Relaxed surfaces of LiGdCu2As2 (P-3m1)

Miller indices refer to the conventional cell with roughly a = 4.1 Å, c = 6.8 Å. A slab's termination, or an adsorbate's site, needn't be the most stable one. Unless it was free, the lattice is the bulk crystal's, which may come from another functional.

A (0001) slab with Cl added as an adsorbate (16 As, 1 Cl, 16 Cu, 8 Gd and 8 Li atoms, net moment 55.7 μB), relaxed in RPBE with the first 26 atoms held:
49
Lattice="4.1907 7.2585 0 -4.1907 7.2585 0 0 0 29.1454" pbc="T T F"
Li 0 7.218 6.669
Li 0 14.476 6.669
Cu 0 2.44 7.83
Cu 0 9.698 7.83
Cu -2.095 6.04 7.944
Cu 2.095 6.04 7.944
As -2.095 8.459 7.909
As 2.095 8.459 7.909
As 0 4.855 8.022
As 0 12.114 8.022
Gd -2.095 10.885 9.834
Gd 2.095 10.885 9.834
Gd 0 -0.001 9.926
Gd 0 7.257 9.926
As 0 2.424 11.657
As -2.095 6.044 11.675
As 2.095 6.044 11.675
As 0 9.682 11.657
Cu 0 4.837 12.198
Cu -2.095 8.47 12.2
Cu 2.095 8.47 12.2
Cu 0 12.095 12.198
Li -2.095 3.633 13.306
Li 2.095 3.633 13.306
Li 0 7.255 13.339
Li 0 14.513 13.339
Cu 0 2.423 14.48
Cu -2.094 6.049 14.483
Cu 2.094 6.049 14.483
Cu 0 9.677 14.498
As 0 12.094 14.944
As 0 4.843 14.957
As -2.092 8.47 14.961
As 2.092 8.47 14.961
Gd -2.089 3.64 16.8
Gd 2.089 3.64 16.8
Gd 0 7.252 16.836
Gd 0 14.506 16.796
As 0 2.416 18.531
As -2.113 6.048 18.558
As 2.113 6.048 18.558
As 0 9.691 18.727
Cu -2.099 8.462 18.821
Cu 2.099 8.462 18.821
Cu 0 12.101 18.802
Cu 0 4.893 18.868
Li -1.815 3.712 20.39
Li 1.815 3.712 20.39
Cl 0 4.427 21.599

A (0001) slab (16 As, 16 Cu, 8 Gd and 8 Li atoms, net moment 55.9 μB), relaxed in RPBE with the first 26 atoms held:
48
Lattice="4.1907 7.2585 0 -4.1907 7.2585 0 0 0 29.1454" pbc="T T F"
Li 0 7.218 6.669
Li 0 14.476 6.669
Cu 0 2.44 7.83
Cu 0 9.698 7.83
Cu -2.095 6.04 7.944
Cu 2.095 6.04 7.944
As -2.095 8.459 7.909
As 2.095 8.459 7.909
As 0 4.855 8.022
As 0 12.114 8.022
Gd -2.095 10.885 9.834
Gd 2.095 10.885 9.834
Gd 0 -0.001 9.926
Gd 0 7.257 9.926
As 0 2.424 11.657
As -2.095 6.044 11.675
As 2.095 6.044 11.675
As 0 9.682 11.657
Cu 0 4.837 12.198
Cu -2.095 8.47 12.2
Cu 2.095 8.47 12.2
Cu 0 12.095 12.198
Li -2.095 3.633 13.306
Li 2.095 3.633 13.306
Li 0 7.255 13.339
Li 0 14.513 13.339
Cu 0 2.417 14.449
Cu -2.096 6.052 14.446
Cu 2.096 6.052 14.446
Cu 0 9.678 14.442
As 0 4.843 14.967
As -2.095 8.466 14.988
As 2.095 8.466 14.988
As 0 12.102 14.967
Gd -2.097 3.633 16.72
Gd 2.097 3.633 16.72
Gd 0 0.001 16.811
Gd 0 7.261 16.802
As -2.095 6.035 18.63
As 2.095 6.035 18.63
As 0 2.426 18.743
Cu 0 4.847 18.69
As 0 9.689 18.723
Cu 0 12.105 18.7
Cu -2.092 8.451 18.81
Cu 2.092 8.451 18.81
Li -2.084 3.672 19.973
Li 2.084 3.672 19.973
